Relaxed structures from a DFT study of these cases:
- trimethylaluminium adsorbed on a full inhibitor layer of aniline (bound by aniline → C6H6N* + ½ H2; 1.9 per nm²) on bare Ru(0001)
- the reaction AlMe3 → C3H8Al* + H* (by C-H scission; AlMe3 = trimethylaluminium) at a full inhibitor layer of aniline (bound by aniline → C6H6N* + ½ H2; 1.9 per nm²) on bare Ru(0001)
- the reaction [C6H6N]* + AlMe3 → Me* + [C6H6N]AlMe2* (AlMe3 = trimethylaluminium) at a full inhibitor layer of aniline (bound by aniline → C6H6N* + ½ H2; 1.9 per nm²) on bare Ru(0001)
- the reaction AlMe3 → AlMe2* + Me* (AlMe3 = trimethylaluminium) at a full inhibitor layer of aniline (bound by aniline → C6H6N* + ½ H2; 1.9 per nm²) on bare Ru(0001)
- the reaction AlMe3 → AlMe2* + Me* (AlMe3 = trimethylaluminium) at a full inhibitor layer of aniline (bound by aniline → C6H6N* + ½ H2; 1.9 per nm²), less one molecule per cell, on bare Ru(0001)

They can include metastable forms and reference structures, such as a clean host or a free molecule. Learned potentials proposed many of the starting structures, and made any amorphous part.

A slab (AlC15H21N2Ru100), relaxed in r2SCAN+rVV10 with the first 50 atoms held:
139
Lattice="13.485 0 0 -6.7425 11.6784 0 0 0 22.5" pbc="T T F"
Ru 0 1.557 6
Ru 2.697 1.557 6
Ru 5.394 1.557 6
Ru 8.091 1.557 6
Ru 10.788 1.557 6
Ru -1.349 3.893 6
Ru 1.348 3.893 6
Ru 4.045 3.893 6
Ru 6.742 3.893 6
Ru 9.439 3.893 6
Ru -2.697 6.229 6
Ru 0 6.229 6
Ru 2.697 6.229 6
Ru 5.394 6.229 6
Ru 8.091 6.229 6
Ru -4.046 8.564 6
Ru -1.349 8.564 6
Ru 1.348 8.564 6
Ru 4.045 8.564 6
Ru 6.742 8.564 6
Ru -5.394 10.9 6
Ru -2.697 10.9 6
Ru 0 10.9 6
Ru 2.697 10.9 6
Ru 5.394 10.9 6
Ru 1.348 0.779 8.126
Ru 4.045 0.779 8.126
Ru 6.742 0.779 8.126
Ru 9.439 0.779 8.126
Ru 12.136 0.779 8.126
Ru 0 3.114 8.126
Ru 2.697 3.114 8.126
Ru 5.394 3.114 8.126
Ru 8.091 3.114 8.126
Ru 10.788 3.114 8.126
Ru -1.349 5.45 8.126
Ru 1.348 5.45 8.126
Ru 4.045 5.45 8.126
Ru 6.742 5.45 8.126
Ru 9.439 5.45 8.126
Ru -2.697 7.786 8.126
Ru 0 7.786 8.126
Ru 2.697 7.786 8.126
Ru 5.394 7.786 8.126
Ru 8.091 7.786 8.126
Ru -4.046 10.121 8.126
Ru -1.349 10.121 8.126
Ru 1.348 10.121 8.126
Ru 4.045 10.121 8.126
Ru 6.742 10.121 8.126
Ru 2.697 1.558 10.243
Ru 10.795 1.553 10.226
Ru -1.342 3.892 10.226
Ru 1.337 3.899 10.224
Ru 6.736 3.884 10.248
Ru 9.434 3.904 10.221
Ru 5.39 6.231 10.228
Ru -1.349 8.555 10.248
Ru 4.046 8.566 10.248
Ru -5.384 10.897 10.246
Ru -2.689 10.896 10.227
Ru 5.389 10.91 10.232
Ru 5.4 1.549 10.26
Ru 8.095 1.548 10.259
Ru -0.023 1.573 10.279
Ru 4.061 3.893 10.258
Ru -2.695 6.232 10.267
Ru 0.007 6.222 10.259
Ru 2.699 6.229 10.254
Ru 8.084 6.237 10.264
Ru -4.042 8.558 10.265
Ru 1.349 8.567 10.254
Ru 6.749 8.551 10.262
Ru -0.001 10.902 10.26
Ru 2.703 10.907 10.257
Ru 1.363 0.783 12.254
Ru 4.047 0.813 12.318
Ru 6.787 0.792 12.346
Ru 9.48 0.768 12.302
Ru 2.668 3.136 12.287
Ru 5.416 3.109 12.297
Ru 8.146 3.102 12.271
Ru 10.752 3.134 12.271
Ru 4.039 5.448 12.333
Ru 6.777 5.4 12.335
Ru 9.486 5.429 12.283
Ru -1.336 5.456 12.31
Ru 1.317 5.485 12.289
Ru -2.653 7.729 12.308
Ru 0.032 7.741 12.291
Ru 2.657 7.817 12.306
Ru 5.389 7.811 12.321
Ru -4.027 10.122 12.317
Ru -1.309 10.074 12.345
Ru 1.401 10.106 12.285
Ru 4 10.137 12.286
Ru 6.725 10.147 12.283
Ru 12.167 0.711 12.442
Ru 0.069 3.13 12.434
Ru 8.115 7.782 12.361
C 1.291 3.209 14.231
H 2.444 3.161 14.177
H 6.645 10.343 14.187
C 6.055 11.33 14.238
Al 11.885 2.496 14.296
C 5.515 0.029 14.44
C 4.244 0.731 14.444
C 5.56 4.778 14.418
C 4.314 6.902 14.433
C 6.809 6.936 14.441
C 5.541 7.648 14.448
C -2.478 9.549 14.441
C -3.723 11.662 14.411
N 6.651 0.778 14.478
C 4.3 5.472 14.478
C 6.805 5.488 14.482
N 7.962 7.661 14.494
C -3.741 10.231 14.464
C -1.232 10.255 14.494
H 2.111 0.507 14.698
H 5.582 3.719 14.691
H 3.403 7.426 14.72
H -2.468 8.49 14.707
H 7.451 0.21 14.758
H 1.123 4.148 14.773
H 8.738 7.048 14.75
H 5.173 11.045 14.821
H -0.03 0.237 14.891
H 4.246 1.726 14.875
H 1.1 2.386 14.93
H 3.443 4.973 14.916
H 7.686 4.982 14.867
H 5.541 8.633 14.898
H -4.605 9.704 14.856
H -0.349 9.756 14.879
C 11.97 2.466 16.246
H -0.664 1.908 16.643
H -1.452 3.486 16.636
H 11.062 2.017 16.658

A slab (AlC15H21N2Ru100), relaxed in r2SCAN+rVV10 with the first 50 atoms held:
139
Lattice="13.485 0 0 -6.7425 11.6784 0 0 0 22.5" pbc="T T F"
Ru 0 1.557 6
Ru 2.697 1.557 6
Ru 5.394 1.557 6
Ru 8.091 1.557 6
Ru 10.788 1.557 6
Ru -1.349 3.893 6
Ru 1.348 3.893 6
Ru 4.045 3.893 6
Ru 6.742 3.893 6
Ru 9.439 3.893 6
Ru -2.697 6.229 6
Ru 0 6.229 6
Ru 2.697 6.229 6
Ru 5.394 6.229 6
Ru 8.091 6.229 6
Ru -4.046 8.564 6
Ru -1.349 8.564 6
Ru 1.348 8.564 6
Ru 4.045 8.564 6
Ru 6.742 8.564 6
Ru -5.394 10.9 6
Ru -2.697 10.9 6
Ru 0 10.9 6
Ru 2.697 10.9 6
Ru 5.394 10.9 6
Ru 1.348 0.779 8.126
Ru 4.045 0.779 8.126
Ru 6.742 0.779 8.126
Ru 9.439 0.779 8.126
Ru 12.136 0.779 8.126
Ru 0 3.114 8.126
Ru 2.697 3.114 8.126
Ru 5.394 3.114 8.126
Ru 8.091 3.114 8.126
Ru 10.788 3.114 8.126
Ru -1.349 5.45 8.126
Ru 1.348 5.45 8.126
Ru 4.045 5.45 8.126
Ru 6.742 5.45 8.126
Ru 9.439 5.45 8.126
Ru -2.697 7.786 8.126
Ru 0 7.786 8.126
Ru 2.697 7.786 8.126
Ru 5.394 7.786 8.126
Ru 8.091 7.786 8.126
Ru -4.046 10.121 8.126
Ru -1.349 10.121 8.126
Ru 1.348 10.121 8.126
Ru 4.045 10.121 8.126
Ru 6.742 10.121 8.126
Ru -0.007 1.561 10.239
Ru 2.69 1.56 10.244
Ru 10.799 1.554 10.249
Ru -1.34 3.897 10.234
Ru 1.347 3.901 10.236
Ru 4.053 3.893 10.248
Ru 6.739 3.884 10.244
Ru -2.705 6.231 10.247
Ru 0.005 6.222 10.249
Ru 2.702 6.24 10.235
Ru 5.392 6.228 10.226
Ru -1.352 8.557 10.248
Ru -5.389 10.898 10.248
Ru -2.695 10.898 10.226
Ru 5.393 10.901 10.228
Ru 8.089 1.548 10.256
Ru 5.396 1.553 10.259
Ru 9.441 3.902 10.25
Ru 8.082 6.233 10.262
Ru -4.048 8.563 10.264
Ru 1.348 8.57 10.257
Ru 4.043 8.567 10.257
Ru 6.745 8.559 10.259
Ru 0 10.904 10.264
Ru 2.697 10.893 10.25
Ru 1.345 0.823 12.289
Ru 4.027 0.826 12.313
Ru 6.751 0.785 12.346
Ru 9.444 0.803 12.304
Ru 12.163 0.759 12.323
Ru 0.019 3.086 12.315
Ru 2.646 3.143 12.282
Ru 5.399 3.119 12.293
Ru 8.158 3.09 12.292
Ru 10.784 3.12 12.324
Ru 4.028 5.437 12.336
Ru 6.779 5.395 12.339
Ru -1.361 5.476 12.318
Ru 1.347 5.457 12.312
Ru 9.485 5.462 12.284
Ru -2.667 7.737 12.3
Ru 0.035 7.746 12.299
Ru 2.647 7.812 12.304
Ru 5.393 7.795 12.317
Ru -4.052 10.128 12.315
Ru -1.319 10.082 12.332
Ru 1.388 10.089 12.29
Ru 4.057 10.147 12.332
Ru 6.709 10.156 12.302
Ru 8.104 7.787 12.356
C 9.425 2.315 14.03
C 5.4 10.955 14.037
Al -0.022 4.647 14.304
C 2.942 0.025 14.412
C 5.437 0.028 14.437
C 4.179 0.751 14.448
H 9.452 1.253 14.386
C 5.635 4.705 14.409
C 4.309 6.779 14.449
C 6.802 6.908 14.438
C 5.511 7.573 14.444
C -2.587 9.568 14.435
H 4.497 10.438 14.442
H 12.14 0.299 14.477
N 6.595 0.748 14.475
H 8.509 2.744 14.484
H 10.297 2.816 14.498
C 4.35 5.355 14.484
C 6.852 5.462 14.482
N 7.932 7.671 14.487
C -3.836 10.272 14.466
C -1.329 10.254 14.484
H 6.29 10.44 14.46
H 2.034 0.568 14.683
H 5.694 3.646 14.675
H 3.383 7.269 14.745
H -2.593 8.51 14.703
H 7.368 0.142 14.754
H 8.726 7.086 14.753
H -4.71 9.754 14.844
H 4.193 1.753 14.862
H 3.503 4.809 14.884
H 7.755 4.997 14.865
H 5.483 8.545 14.919
H -0.458 9.743 14.883
C -0.03 4.619 16.262
H -0.441 3.679 16.642
H 0.979 4.726 16.67
H -0.638 5.435 16.663

A slab (AlC15H21N2Ru100), relaxed in r2SCAN+rVV10 with the first 50 atoms held:
139
Lattice="13.485 0 0 -6.7425 11.6784 0 0 0 22.5" pbc="T T F"
Ru 0 1.557 6
Ru 2.697 1.557 6
Ru 5.394 1.557 6
Ru 8.091 1.557 6
Ru 10.788 1.557 6
Ru -1.349 3.893 6
Ru 1.348 3.893 6
Ru 4.045 3.893 6
Ru 6.742 3.893 6
Ru 9.439 3.893 6
Ru -2.697 6.229 6
Ru 0 6.229 6
Ru 2.697 6.229 6
Ru 5.394 6.229 6
Ru 8.091 6.229 6
Ru -4.046 8.564 6
Ru -1.349 8.564 6
Ru 1.348 8.564 6
Ru 4.045 8.564 6
Ru 6.742 8.564 6
Ru -5.394 10.9 6
Ru -2.697 10.9 6
Ru 0 10.9 6
Ru 2.697 10.9 6
Ru 5.394 10.9 6
Ru 1.348 0.779 8.126
Ru 4.045 0.779 8.126
Ru 6.742 0.779 8.126
Ru 9.439 0.779 8.126
Ru 12.136 0.779 8.126
Ru 0 3.114 8.126
Ru 2.697 3.114 8.126
Ru 5.394 3.114 8.126
Ru 8.091 3.114 8.126
Ru 10.788 3.114 8.126
Ru -1.349 5.45 8.126
Ru 1.348 5.45 8.126
Ru 4.045 5.45 8.126
Ru 6.742 5.45 8.126
Ru 9.439 5.45 8.126
Ru -2.697 7.786 8.126
Ru 0 7.786 8.126
Ru 2.697 7.786 8.126
Ru 5.394 7.786 8.126
Ru 8.091 7.786 8.126
Ru -4.046 10.121 8.126
Ru -1.349 10.121 8.126
Ru 1.348 10.121 8.126
Ru 4.045 10.121 8.126
Ru 6.742 10.121 8.126
Ru 10.8 1.547 10.225
Ru 2.693 1.557 10.237
Ru -1.35 3.894 10.238
Ru 1.332 3.9 10.239
Ru 6.738 3.879 10.246
Ru 9.44 3.906 10.241
Ru 0.015 6.217 10.239
Ru 5.393 6.228 10.227
Ru -1.351 8.554 10.244
Ru -2.692 10.897 10.227
Ru 2.694 10.895 10.247
Ru 5.395 10.902 10.231
Ru 5.397 1.549 10.259
Ru -0.015 1.576 10.27
Ru 8.094 1.551 10.254
Ru 4.059 3.891 10.256
Ru -2.705 6.23 10.256
Ru 2.703 6.235 10.256
Ru 8.083 6.234 10.27
Ru -4.046 8.562 10.264
Ru 1.353 8.573 10.251
Ru 4.043 8.568 10.252
Ru 6.748 8.558 10.262
Ru -5.389 10.9 10.251
Ru 0.001 10.902 10.265
Ru 1.346 0.777 12.267
Ru 4.036 0.808 12.308
Ru 6.776 0.791 12.347
Ru 9.447 0.785 12.279
Ru 12.125 0.764 12.335
Ru 2.657 3.132 12.287
Ru 5.411 3.109 12.296
Ru 8.155 3.097 12.277
Ru 10.745 3.067 12.293
Ru 4.039 5.443 12.333
Ru 6.776 5.389 12.333
Ru 9.486 5.422 12.3
Ru -1.33 5.526 12.314
Ru 1.32 5.486 12.285
Ru -2.662 7.737 12.305
Ru 0.04 7.749 12.286
Ru 2.654 7.815 12.303
Ru 5.392 7.795 12.32
Ru -4.046 10.126 12.317
Ru -1.314 10.074 12.337
Ru 1.395 10.1 12.288
Ru 4.058 10.159 12.335
Ru 6.715 10.154 12.304
Ru 0.072 3.113 12.432
Ru 8.113 7.78 12.356
C 5.41 10.95 14.041
H 2.424 3.02 14.189
C 1.283 3.164 14.235
Al -1.6 3.996 14.262
C 5.484 0.017 14.438
C 4.207 0.71 14.441
C 5.579 4.729 14.415
C 4.32 6.843 14.448
C 6.814 6.892 14.442
C 5.543 7.595 14.45
C -2.49 9.527 14.435
H 4.516 10.42 14.447
H 6.313 10.433 14.439
C -3.754 11.63 14.421
H 12.138 0.283 14.501
N 6.616 0.774 14.475
C 4.314 5.416 14.481
C 6.818 5.447 14.484
N 7.959 7.631 14.489
C -3.757 10.201 14.469
C -1.251 10.245 14.491
H 2.07 0.463 14.704
H 5.607 3.668 14.681
H 8.743 7.027 14.743
H 3.409 7.364 14.741
H -2.471 8.468 14.699
H 7.417 0.214 14.766
H 1.19 4.096 14.805
H -4.62 9.663 14.846
H 4.205 1.706 14.868
H 0.992 2.337 14.892
H 3.458 4.903 14.903
H 7.705 4.942 14.856
H 5.545 8.572 14.911
H -0.363 9.751 14.871
C -1.495 3.954 16.217
H -1.228 2.957 16.579
H -0.755 4.661 16.6
H 11.024 4.214 16.66
